Relaxed structures from a DFT study of the reaction C(CH3)3* → H* + CH2C(CH3)2(g) (β-hydride elimination; the group's β H atom goes to the Ge atom that bore the alkyl) at the two atoms of one dimer (Ge-C(CH3)3 and Ge-H) on otherwise H-covered Si(001)-2×1, with its top layer of Ge

They can include metastable forms and reference structures, such as a clean host or a free molecule. Learned potentials proposed many of the starting structures, and made any amorphous part.

A slab (C4Ge16H56Si96), relaxed in r2SCAN+rVV10 with the first 64 atoms held:
172
Lattice="15.3748 0 0 0 15.3748 0 0 0 27.5" pbc="T T F"
H 1.922 0.789 6
H 5.766 0.789 6
H 9.609 0.789 6
H 13.453 0.789 6
H 1.922 3.055 6
H 5.766 3.055 6
H 9.609 3.055 6
H 13.453 3.055 6
H 1.922 4.633 6
H 5.766 4.633 6
H 9.609 4.633 6
H 13.453 4.633 6
H 1.922 6.899 6
H 5.766 6.899 6
H 9.609 6.899 6
H 13.453 6.899 6
H 1.922 8.476 6
H 5.766 8.476 6
H 9.609 8.476 6
H 13.453 8.476 6
H 1.922 10.742 6
H 5.766 10.742 6
H 9.609 10.742 6
H 13.453 10.742 6
H 1.922 12.32 6
H 5.766 12.32 6
H 9.609 12.32 6
H 13.453 12.32 6
H 1.922 14.586 6
H 5.766 14.586 6
H 9.609 14.586 6
H 13.453 14.586 6
Si 1.922 1.922 6.968
Si 5.766 1.922 6.968
Si 9.609 1.922 6.968
Si 13.453 1.922 6.968
Si 1.922 5.766 6.968
Si 5.766 5.766 6.968
Si 9.609 5.766 6.968
Si 13.453 5.766 6.968
Si 1.922 9.609 6.968
Si 5.766 9.609 6.968
Si 9.609 9.609 6.968
Si 13.453 9.609 6.968
Si 1.922 13.453 6.968
Si 5.766 13.453 6.968
Si 9.609 13.453 6.968
Si 13.453 13.453 6.968
Si 0 1.922 8.327
Si 3.844 1.922 8.327
Si 7.687 1.922 8.327
Si 11.531 1.922 8.327
Si 0 5.766 8.327
Si 3.844 5.766 8.327
Si 7.687 5.766 8.327
Si 11.531 5.766 8.327
Si 0 9.609 8.327
Si 3.844 9.609 8.327
Si 7.687 9.609 8.327
Si 11.531 9.609 8.327
Si 0 13.453 8.327
Si 3.844 13.453 8.327
Si 7.687 13.453 8.327
Si 11.531 13.453 8.327
Si 3.872 0 9.682
Si 7.658 0 9.682
Si 11.566 0 9.678
Si 15.348 0 9.683
Si 3.876 3.845 9.686
Si 7.657 3.845 9.686
Si 11.559 3.843 9.681
Si 15.349 3.843 9.683
Si 3.876 7.688 9.688
Si 7.656 7.687 9.687
Si 11.555 7.689 9.686
Si 15.346 7.687 9.684
Si 3.876 11.529 9.687
Si 7.655 11.53 9.687
Si 11.552 11.529 9.684
Si 15.346 11.532 9.681
Si 1.924 0.001 10.967
Si 1.925 3.846 10.967
Si 9.61 3.846 10.965
Si 1.922 7.688 10.967
Si 9.605 7.689 10.974
Si 1.922 11.533 10.964
Si 9.602 11.52 10.974
Si 9.615 15.373 10.954
Si 5.763 0 11.113
Si 13.456 0 11.114
Si 13.453 3.839 11.107
Si 5.766 3.852 11.127
Si 5.767 7.688 11.129
Si 13.451 7.688 11.113
Si 5.766 11.521 11.129
Si 13.45 11.537 11.106
Si 1.925 1.924 12.286
Si 9.617 1.917 12.273
Si 1.926 5.767 12.289
Si 9.611 5.765 12.289
Si 1.917 9.613 12.282
Si 9.589 9.601 12.309
Si 1.924 13.454 12.285
Si 9.616 13.454 12.272
Si 5.764 1.921 12.512
Si 13.457 1.921 12.512
Si 5.772 5.773 12.539
Si 13.451 5.757 12.501
Si 5.771 9.601 12.544
Si 13.445 9.62 12.498
Si 5.764 13.453 12.512
Si 13.455 13.454 12.511
Si 7.791 1.91 13.738
Si 0.087 5.757 13.745
Si 0.081 9.621 13.743
Si 7.791 13.458 13.737
Si 0.099 1.923 13.758
Si 3.748 1.925 13.763
Si 11.438 1.919 13.753
Si 3.742 5.776 13.781
Si 7.802 5.779 13.78
Si 11.443 5.764 13.752
Si 3.733 9.608 13.767
Si 7.781 9.582 13.823
Si 11.436 9.614 13.75
Si 0.098 13.456 13.757
Si 3.746 13.454 13.762
Si 11.436 13.455 13.753
Ge 0.676 0.002 15.035
Ge 3.167 0.002 15.036
Ge 10.856 0 15.03
Ge 0.672 3.846 15.035
Ge 3.163 3.845 15.043
Ge 8.373 3.822 15.012
Ge 10.863 3.841 15.027
Ge 0.62 7.691 15.009
Ge 3.096 7.698 15.036
Ge 10.895 7.691 15.026
Ge 0.669 11.532 15.033
Ge 3.16 11.533 15.038
Ge 10.858 11.534 15.03
Ge 8.367 11.554 15.028
Ge 8.367 15.371 15.024
Ge 8.402 7.663 15.129
H 5.683 7.319 16.316
H 7.811 3.762 16.441
H 0.059 7.691 16.439
H 11.534 7.697 16.424
H 7.794 15.372 16.449
H 0.109 0.001 16.461
H 3.731 0.001 16.465
H 11.421 -0.001 16.458
H 0.101 3.848 16.46
H 3.725 3.84 16.472
H 11.422 3.837 16.458
H 3.568 7.723 16.494
H 0.099 11.529 16.459
H 3.724 11.531 16.467
H 11.424 11.536 16.458
H 7.816 11.654 16.456
H 6.472 5.764 16.602
C 6.382 6.79 16.965
C 7.728 7.501 17.024
H 6.807 9.474 17.092
H 8.951 5.723 17.389
C 7.558 8.889 17.627
H 8.493 9.454 17.626
C 8.729 6.692 17.842
H 5.934 6.751 17.966
H 9.67 7.227 17.975
H 7.227 8.796 18.669
H 8.31 6.5 18.837
